Relaxed structures: I4/mmm Ba2ZnN2(101) on P-3m1 HfS2(0001)

4 cells of Ba2ZnN2(101) on 10 of HfS2(0001), with [11-1] along [11-20]; the film is strained by +3.0% and −1.5% in the plane and −0.7% along its normal. The learned potential PET-MAD placed the film on the substrate, for up to three pairs of terminations. DFT then relaxed up to 6 Å on each side of the interface, with the rest of the substrate held and the rest of the film rigid, and the same atoms of each slab alone.

The interface (48 Ba, 40 Hf, 48 N, 80 S and 24 Zn atoms), relaxed in r2SCAN+rVV10:
240
Lattice="-7.2596 0 0 -1.8149 -15.7176 0 0 0 60.48" pbc="T T F"
S -7.261 -14.678 7.588
S -3.632 -14.678 7.588
S -5.446 -11.534 7.588
S -1.817 -11.534 7.588
S -7.261 -8.391 7.588
S -3.632 -8.391 7.588
S -5.446 -5.247 7.588
S -1.817 -5.247 7.588
S -7.261 -2.104 7.588
S -3.632 -2.104 7.588
Hf -7.265 -12.588 9.024
Hf -3.635 -12.588 9.024
Hf -5.45 -9.444 9.024
Hf -1.82 -9.444 9.024
Hf -7.265 -6.301 9.024
Hf -3.635 -6.301 9.024
Hf -5.45 -3.157 9.024
Hf -1.82 -3.157 9.024
Hf -3.635 -0.014 9.024
Hf -0.005 -0.014 9.024
S -5.448 -13.629 10.458
S -1.818 -13.629 10.458
S -7.263 -10.486 10.458
S -3.633 -10.486 10.458
S -5.448 -7.342 10.458
S -1.818 -7.342 10.458
S -7.263 -4.199 10.458
S -3.633 -4.199 10.458
S -5.448 -1.055 10.458
S -1.818 -1.055 10.458
S -7.26 -14.67 13.469
S -3.63 -14.67 13.469
S -5.445 -11.526 13.469
S -1.815 -11.526 13.469
S -7.26 -8.383 13.469
S -3.63 -8.383 13.469
S -5.445 -5.239 13.469
S -1.815 -5.239 13.469
S -7.26 -2.096 13.469
S -3.63 -2.096 13.469
Hf -7.26 -12.574 14.905
Hf -3.63 -12.574 14.905
Hf -5.445 -9.431 14.905
Hf -1.815 -9.431 14.905
Hf -7.26 -6.287 14.905
Hf -3.63 -6.287 14.905
Hf -5.445 -3.144 14.905
Hf -1.815 -3.144 14.905
Hf -3.63 0 14.905
Hf 0 0 14.905
S -5.445 -13.622 16.341
S -1.815 -13.622 16.341
S -7.26 -10.478 16.341
S -3.63 -10.478 16.341
S -5.445 -7.335 16.341
S -1.815 -7.335 16.341
S -7.26 -4.191 16.341
S -3.63 -4.191 16.341
S -5.445 -1.048 16.341
S -1.815 -1.048 16.341
S -7.26 -14.67 19.355
S -3.63 -14.67 19.355
S -5.445 -11.526 19.355
S -1.815 -11.526 19.355
S -7.26 -8.383 19.355
S -3.63 -8.383 19.355
S -5.445 -5.239 19.355
S -1.815 -5.239 19.355
S -7.26 -2.096 19.355
S -3.63 -2.096 19.355
Hf -7.26 -12.574 20.791
Hf -3.63 -12.574 20.791
Hf -5.445 -9.431 20.791
Hf -1.815 -9.431 20.791
Hf -7.26 -6.287 20.791
Hf -3.63 -6.287 20.791
Hf -5.445 -3.144 20.791
Hf -1.815 -3.144 20.791
Hf -3.63 0 20.791
Hf 0 0 20.791
S -5.445 -13.622 22.226
S -1.815 -13.622 22.226
S -7.26 -10.478 22.226
S -3.63 -10.478 22.226
S -5.445 -7.335 22.226
S -1.815 -7.335 22.226
S -7.26 -4.191 22.226
S -3.63 -4.191 22.226
S -5.445 -1.048 22.226
S -1.815 -1.048 22.226
S -3.629 -8.379 25.135
S -7.275 -14.707 25.241
S -3.645 -14.685 25.233
S -1.83 -11.559 25.166
S -5.455 -11.533 25.18
S -7.246 -8.352 25.166
S -5.438 -5.213 25.191
S -1.791 -5.208 25.219
S -7.261 -2.086 25.249
S -3.624 -2.102 25.267
Hf -1.807 -9.432 26.533
Hf -7.263 -12.571 26.6
Hf -3.659 -12.551 26.622
Hf -5.441 -9.399 26.586
Hf -7.232 -6.257 26.64
Hf -3.619 -6.293 26.565
Hf -5.439 -15.709 26.681
Hf -1.851 -15.705 26.679
Hf -5.457 -3.145 26.652
Hf -1.79 -3.126 26.7
S -7.252 -10.45 28.049
S -5.465 -13.579 28.129
S -1.846 -13.554 28.114
S -3.631 -10.434 28.054
S -1.794 -7.366 28.055
S -5.412 -7.326 28.084
S -3.619 -4.239 28.132
S -7.235 -4.19 28.153
S -5.465 -1.022 28.165
S -1.829 -1.029 28.178
Ba -7.558 -14.479 30.761
Ba -1.797 -10.544 30.759
Ba -3.293 -6.596 30.77
Ba -4.538 -2.687 30.811
Zn -4.281 -15.663 32.037
N -2.54 -15.194 32.038
Zn -5.719 -11.714 32.035
Zn -7.169 -7.78 32.033
N -3.98 -11.269 32.077
N -5.429 -7.345 32.137
Zn -1.209 -3.866 32.053
N -6.729 -3.41 32.12
N -7.457 -12.216 32.382
N -1.654 -8.279 32.354
N -2.954 -4.362 32.401
N -4.207 -0.433 32.414
Ba -2.52 -12.99 33.466
Ba -3.928 -9.062 33.493
Ba -5.282 -5.125 33.527
Ba -6.589 -1.18 33.497
Ba -7.551 -10.08 34.545
Ba -1.657 -6.16 34.534
Ba -6.169 -14.008 34.56
Ba -2.992 -2.229 34.557
N -8.474 -14.808 35.579
N -2.575 -10.877 35.581
N -3.937 -6.942 35.587
N -5.297 -3.013 35.588
Zn -2.933 -15.251 35.994
Zn -4.294 -11.321 35.994
Zn -5.655 -7.392 35.994
Zn -7.016 -3.463 35.994
N -4.625 -15.642 36.553
N -5.987 -11.712 36.553
N -7.348 -7.783 36.553
N -1.449 -3.854 36.553
Ba -8.378 -12.557 37.343
Ba -2.479 -8.628 37.343
Ba -3.84 -4.698 37.343
Ba -5.202 -0.769 37.343
Ba -4.881 -13.647 38.562
Ba -6.243 -9.717 38.562
Ba -7.604 -5.788 38.562
Ba -1.705 -1.858 38.562
N -7.269 -14.506 39.35
N -1.371 -10.576 39.35
N -2.732 -6.647 39.35
N -4.093 -2.717 39.35
Zn -8.963 -14.884 39.915
Zn -3.065 -10.954 39.915
Zn -4.426 -7.025 39.915
Zn -5.787 -3.096 39.915
N -3.396 -15.275 40.474
N -4.757 -11.345 40.474
N -6.118 -7.416 40.474
N -7.48 -3.487 40.474
Ba -7.148 -12.19 41.265
Ba -1.25 -8.261 41.265
Ba -2.611 -4.331 41.265
Ba -3.972 -0.402 41.265
Ba -3.652 -13.279 42.484
Ba -5.013 -9.35 42.484
Ba -6.375 -5.421 42.484
Ba -0.476 -1.491 42.484
N -6.04 -14.139 43.271
N -7.401 -10.209 43.271
N -1.503 -6.28 43.271
N -2.864 -2.35 43.271
Zn -7.734 -14.517 43.837
Zn -1.835 -10.587 43.837
Zn -3.197 -6.658 43.837
Zn -4.558 -2.728 43.837
N -2.167 -14.908 44.395
N -3.528 -10.978 44.395
N -4.889 -7.049 44.395
N -6.25 -3.119 44.395
Ba -5.919 -11.823 45.186
Ba -7.28 -7.893 45.186
Ba -1.382 -3.964 45.186
Ba -2.743 -0.035 45.186
Ba -2.423 -12.912 46.405
Ba -3.784 -8.983 46.405
Ba -5.145 -5.053 46.405
Ba -6.506 -1.124 46.405
N -4.811 -13.771 47.192
N -6.172 -9.842 47.192
N -7.533 -5.913 47.192
N -1.635 -1.983 47.192
Zn -6.505 -14.15 47.758
Zn -7.866 -10.22 47.758
Zn -1.967 -6.291 47.758
Zn -3.328 -2.361 47.758
N -8.227 -14.587 48.201
N -2.329 -10.658 48.201
N -3.69 -6.729 48.201
N -5.051 -2.799 48.201
Ba -3.227 -15.347 49.135
Ba -4.588 -11.418 49.135
Ba -5.949 -7.488 49.135
Ba -7.31 -3.559 49.135
Ba -8.201 -12.445 50.246
Ba -2.302 -8.516 50.246
Ba -3.663 -4.586 50.246
Ba -5.025 -0.657 50.246
N -3.296 -13.21 51.468
N -4.657 -9.281 51.468
N -6.018 -5.351 51.468
N -7.38 -1.422 51.468
N -6.81 -14.158 51.762
Zn -5.065 -13.702 51.757
N -8.171 -10.228 51.762
Zn -6.426 -9.772 51.757
N -2.273 -6.299 51.762
Zn -7.787 -5.843 51.757
N -3.634 -2.369 51.762
Zn -1.889 -1.913 51.757
Ba -8.965 -14.86 52.912
Ba -3.067 -10.931 52.912
Ba -4.428 -7.001 52.912
Ba -5.789 -3.072 52.912

The strained slab of I4/mmm Ba2ZnN2(101) alone (48 Ba, 48 N and 24 Zn atoms), relaxed in r2SCAN+rVV10:
120
Lattice="-7.2596 0 0 -1.8149 -15.7176 0 0 0 35.84" pbc="T T F"
Ba -7.625 -14.481 6.897
Ba -1.727 -10.552 6.897
Ba -3.087 -6.623 6.897
Ba -4.447 -2.693 6.897
Zn -4.294 -15.647 8.022
N -2.548 -15.184 7.987
Zn -5.656 -11.717 8.021
N -3.91 -11.256 7.988
Zn -7.017 -7.788 8.021
N -5.271 -7.326 7.988
Zn -1.116 -3.859 8.021
N -6.63 -3.397 7.987
N -7.426 -12.224 8.333
N -1.527 -8.295 8.333
N -2.886 -4.366 8.334
N -4.248 -0.436 8.336
Ba -2.526 -12.978 9.538
Ba -3.887 -9.049 9.538
Ba -5.247 -5.12 9.538
Ba -6.611 -1.191 9.538
Ba -6.128 -13.983 10.651
Ba -7.489 -10.052 10.652
Ba -1.591 -6.122 10.652
Ba -2.954 -2.193 10.651
N -8.416 -14.763 11.575
N -2.517 -10.834 11.576
N -3.879 -6.904 11.576
N -5.239 -2.975 11.576
Zn -2.869 -15.204 12.04
Zn -4.23 -11.275 12.04
Zn -5.591 -7.345 12.04
Zn -6.952 -3.416 12.04
N -4.561 -15.595 12.599
N -5.922 -11.666 12.599
N -7.283 -7.736 12.599
N -1.385 -3.807 12.599
Ba -8.313 -12.51 13.39
Ba -2.415 -8.581 13.39
Ba -3.776 -4.651 13.39
Ba -5.137 -0.722 13.39
Ba -4.817 -13.6 14.609
Ba -6.179 -9.67 14.609
Ba -7.54 -5.741 14.609
Ba -1.641 -1.812 14.609
N -7.205 -14.459 15.396
N -1.307 -10.53 15.396
N -2.668 -6.6 15.396
N -4.029 -2.671 15.396
Zn -8.899 -14.837 15.961
Zn -3.001 -10.908 15.961
Zn -4.362 -6.978 15.961
Zn -5.723 -3.049 15.961
N -3.332 -15.228 16.52
N -4.693 -11.299 16.52
N -6.054 -7.369 16.52
N -7.415 -3.44 16.52
Ba -7.084 -12.143 17.311
Ba -1.186 -8.214 17.311
Ba -2.547 -4.284 17.311
Ba -3.908 -0.355 17.311
Ba -3.588 -13.233 18.53
Ba -4.949 -9.303 18.53
Ba -6.31 -5.374 18.53
Ba -0.412 -1.444 18.53
N -5.976 -14.092 19.317
N -7.337 -10.162 19.317
N -1.439 -6.233 19.317
N -2.8 -2.304 19.317
Zn -7.67 -14.47 19.883
Zn -1.771 -10.54 19.883
Zn -3.132 -6.611 19.883
Zn -4.494 -2.682 19.883
N -2.102 -14.861 20.442
N -3.464 -10.931 20.442
N -4.825 -7.002 20.442
N -6.186 -3.073 20.442
Ba -4.494 -15.705 21.233
Ba -5.855 -11.776 21.233
Ba -7.216 -7.847 21.233
Ba -1.317 -3.917 21.233
Ba -2.359 -12.865 22.452
Ba -3.72 -8.936 22.452
Ba -5.081 -5.007 22.452
Ba -6.442 -1.077 22.452
N -4.746 -13.725 23.239
N -6.108 -9.795 23.239
N -7.469 -5.866 23.239
N -1.57 -1.936 23.239
Zn -6.44 -14.103 23.804
Zn -7.801 -10.173 23.804
Zn -1.903 -6.244 23.804
Zn -3.264 -2.314 23.804
N -8.163 -14.541 24.248
N -2.265 -10.611 24.248
N -3.626 -6.682 24.248
N -4.987 -2.752 24.248
Ba -3.162 -15.3 25.181
Ba -4.524 -11.371 25.181
Ba -5.885 -7.441 25.181
Ba -7.246 -3.512 25.181
Ba -8.136 -12.398 26.292
Ba -2.238 -8.469 26.292
Ba -3.599 -4.54 26.292
Ba -4.96 -0.61 26.292
N -3.232 -13.164 27.514
N -4.593 -9.234 27.514
N -5.954 -5.305 27.514
N -7.315 -1.375 27.514
N -6.746 -14.111 27.808
Zn -5 -13.655 27.803
N -8.107 -10.181 27.808
Zn -6.362 -9.725 27.803
N -2.209 -6.252 27.808
Zn -7.723 -5.796 27.803
N -3.57 -2.323 27.808
Zn -1.824 -1.867 27.803
Ba -8.901 -14.813 28.958
Ba -3.002 -10.884 28.958
Ba -4.364 -6.955 28.958
Ba -5.725 -3.025 28.958
